Relaxed crystal structures

InAl2Sb3 (P3m1), relaxed in r2SCAN+rVV10:
{"group": "P3m1", "cell": {"a": 4.436, "c": 10.885}, "sites": [["In", "1a", 0, 0, 0], ["Sb", "1a", 0, 0, 0.2588], ["Al", "1b", "1/3", "2/3", 0.3359], ["Sb", "1b", "1/3", "2/3", 0.5815], ["Al", "1c", "2/3", "1/3", 0.6594], ["Sb", "1c", "2/3", "1/3", 0.9032]]}

Al3Ge10P3 (Pmm2), relaxed in r2SCAN+rVV10:
{"group": "Pmm2", "cell": {"a": 3.951, "b": 15.822, "c": 5.587}, "sites": [["Al", "1a", 0, 0, 0.003], ["P", "1c", 0.5, 0, 0.2444], ["Al", "2h", 0.5, 0.1207, 0.496], ["P", "2g", 0, 0.1198, 0.7403], ["Ge", "2g", 0, 0.2469, 0.969], ["Ge", "2h", 0.5, 0.2432, 0.224], ["Ge", "2h", 0.5, 0.3732, 0.4548], ["Ge", "2g", 0, 0.3722, 0.7084], ["Ge", "1b", 0, 0.5, 0.9575], ["Ge", "1d", 0.5, 0.5, 0.2101]]}

Al5Sb4P (R3m), relaxed in r2SCAN+rVV10:
{"group": "R3m", "cell": {"a": 4.257, "c": 52.25}, "sites": [["Al", "3a", 0, 0, 0], ["P", "3a", 0, 0, 0.0455], ["Al", "3a", 0, 0, 0.1954], ["Sb", "3a", 0, 0, 0.2463], ["Al", "3a", 0, 0, 0.391], ["Sb", "3a", 0, 0, 0.4419], ["Al", "3a", 0, 0, 0.5976], ["Sb", "3a", 0, 0, 0.6485], ["Al", "3a", 0, 0, 0.7932], ["Sb", "3a", 0, 0, 0.8441]]}

InAl3Sb4 (P3m1), relaxed in r2SCAN+rVV10:
{"group": "P3m1", "cell": {"a": 4.4, "c": 14.538}, "sites": [["In", "1b", "1/3", "2/3", 0], ["Sb", "1b", "1/3", "2/3", 0.1937], ["Al", "1c", "2/3", "1/3", 0.2531], ["Sb", "1c", "2/3", "1/3", 0.4375], ["Al", "1b", "1/3", "2/3", 0.498], ["Sb", "1b", "1/3", "2/3", 0.6823], ["Al", "1c", "2/3", "1/3", 0.7423], ["Sb", "1c", "2/3", "1/3", 0.9253]]}

In2Al3Sb5 (I-4m2), relaxed in r2SCAN+rVV10:
{"group": "I-4m2", "cell": {"a": 4.452, "c": 31.535}, "sites": [["Al", "2a", 0, 0, 0], ["Sb", "4f", 0, 0.5, 0.0471], ["In", "4e", 0, 0, 0.6011], ["Sb", "4f", 0, 0.5, 0.655], ["Al", "4e", 0, 0, 0.2022], ["Sb", "2c", 0, 0.5, 0.25]]}

InAl2Sb3 (P-4m2), relaxed in r2SCAN+rVV10:
{"group": "P-4m2", "cell": {"a": 4.434, "c": 18.861}, "sites": [["Sb", "1a", 0, 0, 0], ["In", "2g", 0, 0.5, 0.0898], ["Sb", "2f", 0.5, 0.5, 0.1804], ["Al", "2g", 0, 0.5, 0.7405], ["Sb", "2e", 0, 0, 0.3397], ["Al", "2g", 0, 0.5, 0.4199], ["Sb", "1c", 0.5, 0.5, 0.5]]}

Al3Si10P3 (Pmm2), relaxed in r2SCAN+rVV10:
{"group": "Pmm2", "cell": {"a": 3.85, "b": 15.442, "c": 5.459}, "sites": [["Al", "1a", 0, 0, 0.003], ["P", "1c", 0.5, 0, 0.2524], ["Al", "2h", 0.5, 0.1275, 0.4901], ["P", "2g", 0, 0.1257, 0.7463], ["Si", "2g", 0, 0.2523, 0.9671], ["Si", "2h", 0.5, 0.2516, 0.2146], ["Si", "2h", 0.5, 0.3765, 0.4571], ["Si", "2g", 0, 0.3749, 0.7063], ["Si", "1b", 0, 0.5, 0.9586], ["Si", "1d", 0.5, 0.5, 0.2081]]}

InAlAs2 (R3m), relaxed in r2SCAN+rVV10:
{"group": "R3m", "cell": {"a": 4.148, "c": 20.367}, "sites": [["In", "3a", 0, 0, 0], ["As", "3a", 0, 0, 0.1294], ["Al", "3a", 0, 0, 0.4989], ["As", "3a", 0, 0, 0.6186]]}

InAl2Sb3 (Cc), relaxed in r2SCAN+rVV10:
{"group": "Cc", "cell": {"a": 7.675, "b": 13.308, "c": 7.675, "beta": 109.31}, "sites": [["In", "4a", 0, 0.0856, 0], ["Al", "4a", 0.0004, 0.253, 0.5006], ["Al", "4a", 0.0006, 0.4171, 0.0001], ["Sb", "4a", 0.1111, 0.4177, 0.3686], ["Sb", "4a", 0.1311, 0.2583, 0.8701], ["Sb", "4a", 0.1344, 0.0909, 0.3869]]}

InAl2Sb3 (Imm2), relaxed in r2SCAN+rVV10:
{"group": "Imm2", "cell": {"a": 4.437, "b": 13.32, "c": 6.262}, "sites": [["In", "2a", 0, 0, 0], ["Al", "4d", 0, 0.3317, 0.0013], ["Sb", "2b", 0, 0.5, 0.773], ["Sb", "4d", 0, 0.1734, 0.7407]]}

InAl2Sb3 (Cmc21), relaxed in r2SCAN+rVV10:
{"group": "Cmc2_1", "cell": {"a": 13.258, "b": 7.655, "c": 7.287}, "sites": [["In", "4a", 0, 0.171, 0.5], ["Al", "8b", 0.1688, 0.3355, -0.001], ["Sb", "8b", 0.1743, 0.3407, 0.366], ["Sb", "4a", 0, 0.1815, 0.8872]]}
